Relaxed crystal structures

Ni2FeTaO6 (R3), relaxed in r2SCAN+rVV10:
{"group": "R3", "cell": {"a": 5.053, "c": 13.928}, "sites": [["Ta", "3a", 0, 0, 0.152], ["Ni", "3a", 0, 0, 0.3535], ["Fe", "3a", 0, 0, 0.6476], ["Ni", "3a", 0, 0, 0.853], ["O", "9b", 0.3013, 0.9908, 0.2524], ["O", "9b", 0.6813, 0.986, 0.7536]]}

NiFeO2(OH) (R3m), relaxed in r2SCAN+rVV10:
{"group": "R3m", "cell": {"a": 3.013, "c": 21.147}, "sites": [["O", "3a", 0, 0, 0], ["Fe", "3a", 0, 0, 0.7063], ["O", "3a", 0, 0, 0.4343], ["Ni", "3a", 0, 0, 0.1604], ["O", "3a", 0, 0, 0.8715], ["H", "3a", 0, 0, 0.9179]]}

NiFeO2(OH) (R3m), relaxed in r2SCAN+U+rVV10:
{"group": "R3m", "cell": {"a": 3.025, "c": 21.2}, "sites": [["O", "3a", 0, 0, 0], ["Fe", "3a", 0, 0, 0.707], ["O", "3a", 0, 0, 0.4337], ["Ni", "3a", 0, 0, 0.1615], ["O", "3a", 0, 0, 0.8724], ["H", "3a", 0, 0, 0.9187]]}

NiFeO2F (P-1), relaxed in r2SCAN+rVV10:
{"group": "P-1", "cell": {"a": 5.48, "b": 5.354, "c": 5.505, "alpha": 56.05, "beta": 54.01, "gamma": 56.87}, "sites": [["Fe", "2i", 0.0911, 0.1731, 0.1651], ["Ni", "2i", 0.3342, 0.3687, 0.3357], ["F", "2i", 0.5797, 0.9317, 0.2449], ["O", "2i", 0.2607, 0.5394, 0.944], ["O", "2i", 0.9489, 0.2392, 0.5606]]}

K2NiFeO4 (I-4), relaxed in r2SCAN+rVV10:
{"group": "I-4", "cell": {"a": 5.646, "c": 7.474}, "sites": [["Fe", "2a", 0, 0, 0], ["Ni", "2c", 0, 0.5, 0.25], ["K", "2b", 0, 0, 0.5], ["K", "2d", 0, 0.5, 0.75], ["O", "8g", 0.1263, 0.2485, 0.1262]]}

NiCoO2F (P-1), relaxed in r2SCAN+rVV10:
{"group": "P-1", "cell": {"a": 5.233, "b": 5.321, "c": 5.416, "alpha": 53.99, "beta": 55.51, "gamma": 56.08}, "sites": [["Co", "2i", 0.1345, 0.1702, 0.1689], ["Ni", "2i", 0.3345, 0.3876, 0.3425], ["F", "2i", 0.5739, 0.9287, 0.2292], ["O", "2i", 0.2395, 0.556, 0.943], ["O", "2i", 0.9624, 0.2252, 0.5508]]}

La2NiMnO6 (R-3), relaxed in r2SCAN+rVV10:
{"group": "R-3", "cell": {"a": 5.486, "c": 13.155}, "sites": [["La", "6c", 0, 0, 0.2499], ["Ni", "3a", 0, 0, 0], ["Mn", "3b", 0, 0, 0.5], ["O", "18f", 0.5506, 0.9889, 0.2484]]}
